Relaxed structures: Ti3Tc on amorphous HfO2

The learned potential PET-MAD made the oxide and the electrode by melting and quenching. DFT then relaxed the atoms toward forces of 0.1 eV/Å.

A periodic stack of oxide and electrode (Hf42O84Tc18Ti54), relaxed in r2SCAN:
198
Lattice="10.5 0 0 0 10.5 0 0 0 25.3539" pbc="T T T"
Hf 1.861 0.183 0.008
Hf 3.896 5.114 0.03
Hf 8.734 0.403 0.079
O 8.918 2.54 0.11
O 0.025 9.529 0.185
Hf 5.417 10.469 0.292
Hf 6.784 6.584 0.603
O 7.349 9.627 0.895
O 1.36 1.921 0.995
O 1.371 7.598 1.248
O 5.633 5.311 1.442
O 0.793 4.343 1.504
O 3.624 3.74 1.642
O 4.871 8.957 1.58
O 3.21 6.218 1.69
O 2.048 9.918 1.939
O 9.489 0.485 1.981
O 9.732 7.046 2.111
O 5.849 0.832 2.159
Hf 0.056 9.086 2.307
O 6.998 7.375 2.413
Hf 3.207 8.139 2.373
Hf 2.03 2.955 2.559
Hf 0.923 5.986 2.61
Hf 6.683 9.376 2.979
Hf 4.441 5.096 3.133
O 8.716 8.878 3.362
O 5.608 3.424 3.568
Hf 9.149 1.484 3.728
O 0.41 2.552 3.732
O 4.457 7.141 3.743
O 1.55 7.754 3.712
Hf 4.987 1.539 3.813
O 2.989 1.616 3.825
O 2.384 4.728 3.78
Hf 8.516 6.788 3.779
O 9.985 5.273 3.911
O 8.29 3.19 4.206
O 5.173 10.074 4.331
O 0.055 10.223 4.271
O 7.629 0.336 4.438
O 6.974 5.789 4.68
O 9.714 7.493 5.224
O 7.055 8.411 5.179
Hf 1.494 0.945 5.263
O 4.687 4.922 5.266
Hf 10.179 3.825 5.405
Hf 6.679 3.91 5.388
Hf 8.99 9.367 5.496
Hf 5.398 6.983 5.683
O 9.875 1.625 5.756
O 5.796 1.954 5.774
Hf 1.221 7.71 5.843
O 1.605 2.971 5.925
O 2.151 9.624 5.91
O 3.095 6.821 6.083
Hf 2.837 4.702 6.153
Hf 6.147 10.349 6.207
O 0.805 5.454 6.252
O 8.455 3.823 6.614
O 5.035 8.711 6.788
O 10.42 8.955 7.009
O 8.078 10.456 7.055
Tc 3.652 10.457 7.518
Ti 8.95 1.853 7.571
Ti 1.761 2.304 7.802
Ti 4.869 2.358 7.769
Ti 3.162 7.057 8.096
Ti 1.627 9.689 8.064
Ti 0.748 5.271 8.305
Tc 5.419 5.385 8.258
Ti 7.839 4.466 8.388
Ti 5.621 8.121 8.62
Ti 10.119 7.945 8.704
Tc 3.074 4.136 8.808
Ti 7.796 10.039 9.019
Tc 7.92 7.071 9.433
Tc 5.556 0.471 9.467
Ti 10.404 0.612 9.668
Ti 3.057 1.166 9.785
Tc 7.799 2.412 9.787
Ti 10.381 3.066 9.845
Tc 3.766 8.865 10.031
Tc 1.628 6.973 10.132
Ti 9.644 5.571 10.544
Ti 4.287 6.122 10.496
Ti 5.063 3.121 10.642
Ti 6.703 5.591 10.827
Ti 9.307 8.768 11.089
Ti 2.019 4.547 11.151
Ti 1.672 9.4 11.165
Ti 6.199 8.496 11.377
Ti 6.827 0.738 11.582
Ti 1.379 1.583 11.941
Ti 9.282 1.103 12.106
Ti 8.113 3.629 12.091
Ti 4.083 0.484 12.176
Ti 0.748 6.897 12.484
Tc 3.4 2.9 12.733
Ti 8.431 6.713 12.656
Ti 3.556 7.638 12.72
Tc 0.409 3.69 12.85
Ti 5.145 4.581 13.074
Tc 7.694 9.319 13.266
Ti 10.304 9.379 13.512
Ti 6.172 7.001 13.725
Tc 2.456 9.594 13.684
Ti 6.491 2.109 14.032
Ti 5.272 9.617 14.109
Ti 2.578 5.04 14.171
Ti 9.246 2.563 14.533
Ti 1.154 1.076 14.722
Ti 10.347 5.212 14.663
Ti 7.493 4.693 14.768
Ti 1.486 7.638 15.067
Ti 3.808 2.28 15.169
Ti 8.966 7.426 15.228
Ti 8.366 10.405 15.434
Ti 4.236 7.077 15.474
Tc 5.124 4.389 15.881
Tc 1.309 3.229 16.086
Tc 6.522 8.65 16.135
Tc 3.502 9.554 16.129
Tc 7.42 2.54 16.395
Tc 0.258 9.55 16.387
Ti 5.567 0.583 16.532
Ti 9.228 4.144 16.977
Ti 10.099 1.549 17.093
Ti 2.981 5.258 17.061
Ti 0.417 6.282 17.17
Ti 2.441 0.944 17.314
Ti 6.264 5.967 17.326
Ti 8.475 8.282 17.696
Ti 2.025 8.431 17.781
Ti 4.795 8.155 17.953
Hf 4.529 2.939 18.2
O 5.964 1.495 18.261
O 0.008 4.883 18.691
O 0.109 1.553 19.022
Hf 1.257 3.294 18.993
O 3.075 4.403 18.976
O 8.428 9.762 18.986
O 7.842 7.037 19.12
O 2.997 1.608 19.167
O 5.398 6.314 19.171
Hf 10.363 10.053 19.323
Hf 6.638 0.001 19.415
O 5.407 8.885 19.639
O 1.869 9.45 19.657
Hf 9.438 6.105 19.945
O 5.443 3.68 20.071
O 8.378 4.41 20.161
Hf 4.187 5.281 20.516
O 10.105 8.169 20.455
O 7.539 1.354 20.627
Hf 6.507 7.481 20.626
Hf 3.363 0.177 20.73
O 5.249 0.422 21.04
Hf 1.602 7.85 20.979
Hf 7.126 3.252 21.071
O 1.007 3.188 21.177
O 2.425 6.065 21.159
O 10.141 0.059 21.411
O 7.326 9.268 21.387
O 3.26 8.827 21.741
O 0.029 5.88 21.751
O 5.074 6.739 21.838
O 8.184 6.881 21.779
O 3.553 4.045 22.099
O 2.819 1.216 22.269
Hf 10.319 1.855 22.258
Hf 9.237 8.709 22.31
Hf 6.838 0.45 22.557
Hf 1.61 4.764 22.584
O 5.822 2.307 22.702
O 7.404 4.465 22.717
O 8.324 2.085 22.771
O 0.789 8.406 22.756
O 10.191 3.742 23.244
Hf 9.054 5.628 23.262
Hf 3.906 2.508 23.383
Hf 4.125 7.991 23.407
O 8.489 10.097 23.572
O 5.468 9.55 23.748
O 2.742 6.395 23.937
O 9.29 7.505 24.048
O 0.53 1.338 24.064
Hf 7.18 3.242 24.312
O 2.382 3.699 24.347
O 0.398 5.571 24.467
O 5.181 3.755 24.642
Hf 0.891 7.559 24.622
O 2.696 8.942 24.614
O 6.813 1.197 24.767
O 5.203 6.803 24.762
O 3.761 1.042 25.017
O 7.911 5.169 25.07
Hf 0.331 3.319 25.174

A periodic stack of oxide and electrode (Hf42O84Tc18Ti54), relaxed in r2SCAN:
198
Lattice="10.5 0 0 0 10.5 0 0 0 24.9333" pbc="T T T"
O 6.819 8.796 0.108
Hf 7.682 0.103 0.207
O 4.547 1.089 0.228
Hf 5.313 3.015 0.156
O 9.453 7.908 0.283
O 7.087 1.958 0.645
O 1.026 5.589 0.845
O 3.916 8.901 0.84
Hf 2.622 7.273 0.852
O 9.354 10.439 1.42
O 9.476 2.919 1.552
O 7.076 6.709 1.618
O 2.381 0.501 1.68
O 6.206 4.114 1.696
Hf 5.6 8.219 1.723
Hf 0.458 1.36 1.752
O 4.061 3.026 1.842
O 4.295 6.496 1.77
O 6.231 10.24 2.01
Hf 10.04 8.556 2.221
Hf 4.252 0.903 2.318
Hf 10.379 4.596 2.378
O 1.538 7.941 2.36
Hf 7.634 2.867 2.481
O 1.241 3.073 2.632
O 9.818 6.575 2.836
Hf 4.618 4.778 2.876
O 8.283 8.628 3.133
O 8.421 4.547 3.237
O 2.665 5.347 3.518
O 0.473 0.453 3.578
O 5.819 1.691 3.618
Hf 7.702 6.544 3.575
O 8.394 1.408 3.71
O 4.029 9.819 3.657
O 5.999 8.089 3.814
Hf 7.223 10.24 3.84
O 3.006 1.532 4.104
O 6.03 5.378 4.191
Hf 1.33 6.748 4.286
O 0.277 8.523 4.324
Hf 2.131 3.463 4.435
O 0.361 4.752 4.423
Hf 2.027 9.955 4.571
O 4.201 3.664 4.692
O 2.784 7.987 5.007
Hf 9.838 1.197 5.323
Hf 4.669 1.497 5.328
O 8.399 6.888 5.437
Hf 4.728 8.648 5.447
O 8.579 9.983 5.452
O 6.038 10.382 5.508
O 1.054 2.31 5.664
O 8.934 2.92 6.007
O 3.474 10.349 6.116
Hf 5.317 4.732 6.176
O 0.461 6.599 6.158
Hf 9.736 8.362 6.24
O 0.654 10.118 6.212
Hf 9.323 4.971 6.282
O 5.132 6.803 6.37
O 5.553 2.692 6.645
O 7.264 5.041 6.819
Ti 7.294 10.028 7.068
Ti 7.107 7.189 7.202
Ti 1.182 2.687 7.568
Ti 8.893 2.309 7.905
Ti 1.271 6.093 7.929
Ti 4.177 6.936 8.149
Ti 3.267 9.944 8.104
Ti 0.271 10.433 8.154
Tc 3.012 4.267 8.355
Ti 4.801 2.712 8.457
Tc 5.535 9.189 8.825
Tc 10.159 4.365 8.879
Ti 7.424 4.83 8.866
Ti 9.301 7.383 9.014
Tc 2.543 1.364 9.369
Ti 6.912 1.711 9.608
Tc 1.537 7.823 9.589
Ti 8.256 9.951 9.674
Tc 5.214 5.299 9.884
Tc 6.848 7.465 9.869
Tc 10.006 1.371 9.983
Ti 2.845 5.661 10.51
Ti 4.804 0.444 10.583
Ti 1.216 3.173 10.568
Ti 3.976 8.18 10.733
Ti 1.517 9.877 10.683
Ti 8.806 3.327 10.881
Ti 3.76 2.901 11.038
Ti 0.048 5.845 11.038
Ti 6.296 3.642 11.544
Ti 7.854 6.085 11.669
Ti 9.625 8.572 11.666
Ti 6.419 8.946 11.887
Ti 7.581 1.014 12.064
Ti 10.332 1.03 12.409
Tc 5.453 6.703 12.44
Tc 3.238 -0.001 12.488
Tc 1.513 4.637 12.686
Ti 1.915 7.235 12.835
Ti 4.18 4.641 12.922
Ti 4.991 1.847 13.377
Ti 2.171 2.318 13.527
Ti 9.64 3.644 13.549
Tc 9.713 6.702 13.461
Tc 8.638 9.809 13.601
Ti 1.227 9.657 13.656
Tc 3.928 8.211 13.874
Ti 6.865 4.697 14.038
Ti 7.245 7.613 14.311
Ti 5.611 9.847 14.461
Ti 7.55 2.053 14.556
Ti 2.936 5.39 15.032
Ti 10.415 1.223 15.106
Ti 0.39 5.324 15.217
Tc 4.549 3.329 15.372
Ti 9.776 8.368 15.423
Ti 3.104 0.363 15.471
Tc 5.43 6.376 15.518
Tc 7.95 0.033 15.851
Ti 8.419 5.843 16.045
Ti 2.053 7.768 16.033
Ti 2.027 2.927 16.323
Ti 5.582 1.229 16.514
Ti 9.144 3.202 16.484
Ti 6.309 4.203 16.854
Ti 4.477 8.702 16.947
Ti 7.44 8.53 17.145
Ti 0.748 10.093 17.307
Ti 4.071 5.598 17.398
Ti 1.273 5.442 17.715
Tc 0.104 7.693 17.738
O 2.186 2.802 18.29
Hf 8.573 0.605 18.372
Hf 3.259 1.011 18.427
O 5.305 1.385 18.486
O 9.007 2.775 18.476
O 4.618 7.164 18.646
O 5.343 4.391 18.682
Ti 2.751 7.784 18.81
Hf 8.701 4.846 19.022
O 7.801 9.153 18.997
O 3.91 9.535 18.953
O 1.45 0.376 19.158
Hf 0.443 2.331 19.239
O 0.232 4.523 19.349
O 2.476 5.835 19.264
O 7.282 6.445 19.307
Hf 5.883 9.851 19.345
O 9.915 7.608 19.832
O 7.012 0.957 20.1
Hf 5.709 2.716 20.138
Hf 5.429 5.969 20.059
Hf 0.239 9.523 20.221
O 7.406 3.921 20.255
O 9.658 0.918 20.354
O 3.869 1.974 20.524
Hf 0.781 6.107 20.584
O 1.852 8.062 20.59
Hf 8.112 7.537 20.869
O 6.248 8.664 21.03
O 9.181 5.595 21.122
O 1.176 2.447 21.159
O 4.623 4.368 21.249
O 9.062 9.311 21.488
O 4.196 7.032 21.706
O 6.618 5.996 21.808
Hf 8.018 0.977 21.871
Hf 2.937 3.088 21.945
O 1.793 4.971 21.944
O 6.578 2.513 22.099
Hf 7.853 4.237 22.308
O 0.97 9.893 22.267
O 9.123 2.603 22.433
Hf 2.532 8.018 22.529
O 0.494 7.125 22.604
Hf 0.443 1.59 22.935
Hf 4.775 5.537 23.047
O 8.07 7.806 23.012
Hf 5.835 8.743 23.024
O 2.632 1.459 23.086
O 3.922 9.397 23.087
O 6.724 0.039 23.209
Hf 10.003 8.804 23.387
O 9.188 0.264 23.627
O 0.859 3.347 23.802
O 3.975 3.784 23.753
Hf 0.707 5.258 23.799
O 9.107 5.269 23.89
O 2.877 6.404 23.898
O 6.521 4.581 23.957
O 5.645 7.005 24.14
O 1.657 8.681 24.446
Hf 2.814 0.067 24.569
Hf 7.701 6.615 24.627
O 0.88 0.836 24.779

A periodic stack of oxide and electrode (Hf42O84Tc18Ti54), relaxed in r2SCAN:
198
Lattice="10.5 0 0 0 10.5 0 0 0 24.7567" pbc="T T T"
Hf 2.731 10.043 -0.002
O 0.942 0.536 0.107
Hf 3.132 6.944 0.081
O 6.002 0.743 0.303
Hf 1.092 4.416 0.386
Hf 6.426 9.308 0.479
O 7.022 5.208 0.93
O 9.752 5.781 0.904
O 7.539 7.643 0.923
O 10.283 3.131 1.151
O 7.974 2.269 1.279
O 1.746 6.125 1.444
O 4.43 6.182 1.448
Hf 0.228 7.568 1.406
O 2.467 8.56 1.426
O 4.763 2.682 1.515
Hf 10.037 1.063 1.589
O 3.411 0.398 1.679
Hf 8.643 4.264 1.8
O 9.974 9.455 1.782
O 2.418 3.764 1.981
O 5.312 8.512 2.004
Hf 6.228 1.448 2.328
Hf 6.276 6.637 2.334
O 7.258 10.192 2.291
O 1.16 1.333 2.684
Hf 3.131 2.096 2.894
Hf 3.192 5.466 3.042
Hf 3.668 9.202 3.007
O 10.015 7.415 3.298
O 7.379 5.065 3.389
O 9.791 4.581 3.472
Hf 8.678 9.246 3.471
O 9.338 0.835 3.567
O 2.616 7.337 3.584
O 4.747 0.68 3.726
O 7.482 7.631 3.727
O 7.007 2.485 3.9
O 5.006 5.998 3.967
O 4.338 3.439 4.135
O 2.189 9.809 4.283
Hf 0.71 0.669 4.66
O 2.273 4.824 4.698
Hf 8.725 6.217 4.656
O 4.698 8.684 4.725
O 2.104 2.26 4.766
Hf 6.062 4.267 4.794
Hf 0.415 4.11 5.042
Hf 1.328 7.947 5.044
O 10.22 9.312 4.952
O 7.835 10.052 5.307
Hf 8.059 1.562 5.476
O 10.067 2.258 5.524
O 0.238 6.24 5.463
Hf 4.723 10.427 5.791
O 6.899 6.081 5.866
Hf 4.827 7.079 5.947
Hf 3.234 3.437 6.116
O 9.144 4.623 6.131
O 2.8 7.257 6.233
O 6.809 3.124 6.324
O 4.668 4.893 6.4
O 4.221 1.734 6.651
Ti 9.301 9.41 6.777
O 1.333 3.801 6.932
Tc 6.701 9.901 7.301
Ti 10.104 6.056 7.406
Ti 0.24 1.986 7.49
Ti 7.46 7.045 7.529
Ti 8.12 3.89 7.685
Tc 1.165 10.259 7.677
Ti 6.003 1.951 7.814
Ti 2.373 8.008 7.955
Ti 3.307 0.683 8.342
Ti 5.103 5.19 8.4
Tc 8.435 1.348 8.503
Tc 10.168 8.154 8.678
Ti 5.115 8.329 8.657
Ti 1.844 4.241 8.789
Ti 7.791 9.117 9.523
Ti 8.653 5.834 9.838
Ti 10.31 0.095 9.882
Tc 1.758 1.733 9.994
Ti 9.829 3.332 9.985
Tc 0.849 6.153 9.961
Ti 5.404 0.375 10.13
Ti 4.068 2.946 10.089
Ti 6.752 3.645 10.063
Ti 3.338 6.302 10.157
Tc 2.028 9.101 10.316
Ti 6.144 6.874 10.432
Ti 7.957 1.284 10.952
Ti 9.9 8.039 11.191
Ti 1.946 4.135 11.64
Ti 3.941 8.568 11.743
Ti 3.168 1.012 11.913
Ti 4.879 4.877 11.904
Ti 8.231 3.881 12.221
Ti 6.567 9.409 12.209
Ti 0.164 2.018 12.392
Ti 5.77 2.158 12.444
Tc 10.086 5.429 12.371
Ti 1.654 7.006 12.416
Tc 8.988 10.088 12.354
Ti 7.671 6.788 12.457
Ti 1.232 9.786 12.591
Tc 3.484 3.103 13.47
Ti 5.18 7.184 13.814
Ti 9.684 8.442 13.967
Ti 3.206 5.581 14.082
Ti 4.756 10.284 14.117
Ti 6.256 4.471 14.24
Ti 7.518 0.692 14.33
Ti 0.869 4.011 14.356
Tc 10.162 0.83 14.597
Ti 2.168 1.274 14.74
Ti 8.708 5.756 14.72
Ti 2.722 8.66 14.729
Ti 8.834 3.049 14.801
Tc 0.781 6.888 14.888
Ti 7.011 8.389 14.985
Ti 5.022 2.152 15.395
Tc 4.577 4.958 16.092
Tc 4.554 7.949 16.267
Tc 8.408 9.746 16.312
Ti 0.54 9.857 16.337
Ti 2.789 3.418 16.549
Tc 7.242 3.618 16.506
Tc 3.652 0.497 16.621
Ti 2.31 6.448 16.64
Tc 0.608 2.344 16.747
Ti 6.645 6.061 16.697
Ti 9.414 7.512 16.68
Ti 9.951 4.516 16.95
Ti 5.881 10.167 17.036
Ti 8.72 1.459 17.351
O 1.023 5.824 18.068
O 0.822 9.474 18.265
O 2.992 7.424 18.389
O 6.92 2.233 18.471
O 3.244 3.672 18.529
O 6.783 6.269 18.611
Hf 4.725 2.278 18.651
O 9.365 7.577 18.651
O 1.052 2.285 18.751
Hf 7.431 8.237 18.859
O 9.655 4.366 18.977
Hf 4.417 5.747 18.978
O 5.975 9.944 19.003
Hf 0.916 7.632 19.117
Hf 7.657 4.286 19.152
Hf 3.973 9.111 19.233
O 3.306 0.593 19.293
Hf 1.257 4.184 19.298
O 9.2 0.939 19.416
Hf 0.693 0.563 19.495
O 5.533 4.297 19.89
Hf 7.255 0.923 20.224
O 4.966 7.389 20.201
O 2.769 5.377 20.299
O 2.033 8.875 20.398
O 5.251 1.657 20.603
O 7.865 9.216 20.576
O 7.601 2.899 20.893
O 7.88 5.437 20.889
O 0.318 6.987 20.979
O 1.645 1.453 21.189
O 0.654 4.163 21.26
O 4.499 9.591 21.349
Hf 3.62 0.865 21.544
Hf 6.288 4.143 21.841
Hf 9.642 5.468 21.915
O 10.291 9.899 22.116
O 7.31 0.579 22.219
O 4.09 3.664 22.225
Hf 4.92 7.812 22.22
Hf 2.406 4.85 22.25
Hf 1.181 8.384 22.253
Hf 8.387 9.285 22.525
O 3.054 6.953 22.615
O 2.26 10.055 22.749
O 5.852 5.978 22.826
O 9.043 7.311 22.944
Hf 0.728 1.35 23.027
O 8.329 4.7 23.284
O 6.636 8.365 23.274
O 9.469 1.993 23.433
O 0.748 5.475 23.402
O 3.774 1.213 23.612
O 6.13 3.043 23.597
O 1.79 3.002 23.713
Hf 7.58 1.616 23.958
Hf 7.513 6.359 24.025
O 4.296 8.607 24.22
Hf 4.201 3.037 24.278
O 3.172 4.925 24.314
O 1.232 8.078 24.262
O 8.273 10.169 24.41

A periodic stack of oxide and electrode (Hf42O84Tc18Ti54), relaxed in r2SCAN:
198
Lattice="10.5 0 0 0 10.5 0 0 0 25.0561" pbc="T T T"
Hf 5.95 4.58 0.02
O 0.997 4.529 0.144
O 4.991 0.345 0.205
Hf 3.492 1.823 0.155
O 9.442 8.839 0.231
O 9.367 0.965 0.485
Hf 3.644 7.416 0.524
O 1.51 1.438 0.716
Hf 7.79 7.404 0.708
O 8.887 3.439 0.967
O 9.567 6.3 1.142
O 4.524 5.75 1.225
O 3.475 3.45 1.327
O 6.027 2.943 1.383
O 1.966 6.648 1.442
O 7.384 10.301 1.363
O 5.75 7.979 1.532
O 7.107 5.603 1.565
O 3.412 9.067 1.612
Hf 7.797 1.934 1.918
Hf 2.113 4.708 1.907
O 0.788 9.652 1.941
Hf 5.333 10.032 1.984
O 3.678 1.06 2.224
O 0.482 3.54 2.326
Hf 9.323 9.685 2.383
Hf 9.026 4.863 2.588
O 8.179 8.061 2.701
Hf 4.658 2.74 2.993
Hf 5.737 6.332 3.044
O 6.12 1.138 3.173
Hf 2.379 10.139 3.153
O 8.954 0.882 3.331
O 7.976 3.316 3.386
O 2.769 3.891 3.734
O 5.465 4.459 3.694
O 1.455 1.087 4.048
O 3.803 6.554 3.954
O 4.42 9.898 3.994
O 7.626 5.855 4.051
O 10.278 4.95 4.207
Hf 0.861 2.931 4.252
O 5.964 7.773 4.495
O 9.717 9.143 4.458
O 2.136 8.806 4.681
Hf 8.007 7.808 4.825
O 4.914 2.423 5.07
Hf 6.909 3.815 5.1
Hf 4.061 8.206 5.206
Hf 5.76 0.485 5.329
Hf 3.068 5.207 5.412
Hf 9.15 0.667 5.503
O 9.917 2.508 5.526
O 7.402 9.725 5.524
O 7.404 1.809 5.577
O 1.577 3.815 5.981
O 1.408 6.42 5.959
O 9.434 6.976 6.041
Hf 0.557 8.387 6.012
Hf 10.223 4.945 6.313
O 8.208 4.629 6.374
O 0.263 10.383 6.595
O 3.8 6.85 6.722
O 4.841 9.557 6.689
Ti 4.782 2.855 7.012
Tc 7.059 1.873 7.685
Ti 7.162 9.311 7.705
Ti 2.2 3.642 7.877
Ti 4.54 5.418 7.936
Ti 1.948 6.457 7.917
Ti 7.216 4.374 8.017
Ti 8.937 7.164 8.006
Ti 1.415 0.155 8.2
Ti 3.787 8.426 8.215
Ti 5.006 0.388 8.347
Tc 9.332 10.111 8.361
Tc 6.586 6.774 9.09
Ti 8.925 2.419 9.236
Tc 3.088 1.642 9.27
Ti 0.13 5.24 9.546
Ti 5.198 3.08 9.634
Ti 0.676 8.162 9.6
Tc 2.65 4.601 10.053
Ti 0.99 2.485 10.206
Tc 2.885 7.346 10.297
Ti 8.245 8.299 10.279
Ti 5.481 8.772 10.331
Ti 7.263 0.58 10.456
Ti 10.203 0.025 10.627
Ti 7.855 5.069 10.606
Ti 2.867 10.024 10.737
Ti 4.974 5.732 10.761
Tc 4.914 1.146 11.409
Tc 8.965 2.035 11.884
Ti 3.314 2.949 12.044
Tc 0.104 4.011 11.974
Ti 9.684 6.494 12.092
Ti 6.206 3 12.183
Ti 1.989 5.702 12.176
Ti 6.836 6.995 12.625
Ti 3.92 7.764 12.6
Ti 1.205 8.656 12.607
Ti 8.672 9.294 12.561
Ti 1.283 1.057 12.657
Tc 6.219 9.464 12.783
Ti 8.137 4.451 13.334
Ti 4.843 5.116 13.479
Ti 3.888 10.462 13.494
Ti 7.157 1.03 13.849
Ti 9.807 2.537 14.339
Ti 9.997 10.3 14.443
Ti 2.107 3.805 14.542
Tc 0.05 5.061 14.597
Ti 9.973 7.337 14.666
Ti 4.481 2.553 14.781
Ti 2.572 6.643 14.827
Tc 5.058 7.663 14.905
Tc 7.564 6.212 15.008
Tc 2.402 9.13 14.956
Ti 7.523 8.901 15.075
Tc 6.841 3.274 15.174
Ti 1.683 1.065 15.32
Tc 5.2 10.337 15.687
Ti 5.159 5.242 16.146
Ti 8.511 1.035 16.394
Ti 0.793 8.891 16.683
Ti 0.576 2.919 16.848
Ti 8.524 4.68 16.752
Ti 0.924 5.739 16.97
Ti 3.861 8.143 17.033
Ti 5.928 1.997 17.078
Tc 2.992 3.24 17.13
Ti 8.857 7.554 17.237
Ti 3.292 0.804 17.39
Tc 6.323 6.895 17.364
Ti 6.402 9.376 17.515
O 9.608 1.765 17.831
O 8.2 4.152 18.633
O 0.686 9.242 18.622
O 1.679 6.026 18.808
Hf 0.45 0.695 18.952
O 3.427 4.217 19.003
O 3.403 8.06 19.024
O 6.018 2.317 19.099
Hf 8.079 2.257 19.213
O 6.001 6.087 19.308
O 3.57 0.504 19.376
O 8.889 7.885 19.365
O 6.418 9.717 19.442
Hf 3.997 6.118 19.51
Hf 0.43 7.39 19.615
Hf 8.022 5.857 19.745
Hf 4.13 2.499 19.778
Hf 1.161 4.191 19.809
O 9.06 0.28 19.892
Hf 4.506 9.326 20.137
O 10.182 2.688 20.172
O 10.107 5.555 20.329
Hf 7.901 9.209 20.723
O 0.94 0.556 20.924
O 2.389 2.879 21.072
O 2.63 5.593 21.24
O 4.503 7.304 21.239
O 7.725 1.916 21.28
O 7.56 4.579 21.347
O 1.093 7.988 21.345
O 4.851 3.79 21.353
O 7.613 7.257 21.457
Hf 9.694 1.387 21.756
O 6.016 9.254 21.828
O 3.295 9.589 21.815
O 4.524 1.277 21.964
Hf 2.355 1.084 22.198
Hf 6.218 2.659 22.395
Hf 2.676 7.532 22.355
O 8.787 10.062 22.405
Hf 3.378 4.322 22.734
Hf 6.074 7.222 22.767
Hf 8.64 4.822 22.928
O 9.762 3.087 23.116
O 10.04 6.165 23.267
Hf 4.926 10.168 23.302
O 0.427 0.807 23.403
O 5.046 5.536 23.403
O 6.659 0.897 23.518
O 2.315 2.73 23.612
O 7.248 3.601 23.841
O 2.579 6.052 23.84
O 4.385 8.175 23.793
O 2.888 0.171 24.02
O 4.74 3.116 24.04
O 7.366 6.118 24.136
O 6.939 8.618 24.21
O 1.66 8.295 24.297
Hf 8.097 10.257 24.307
Hf 0.599 6.521 24.827
Hf 0.079 2.705 25.006
Hf 0.984 10.103 24.952
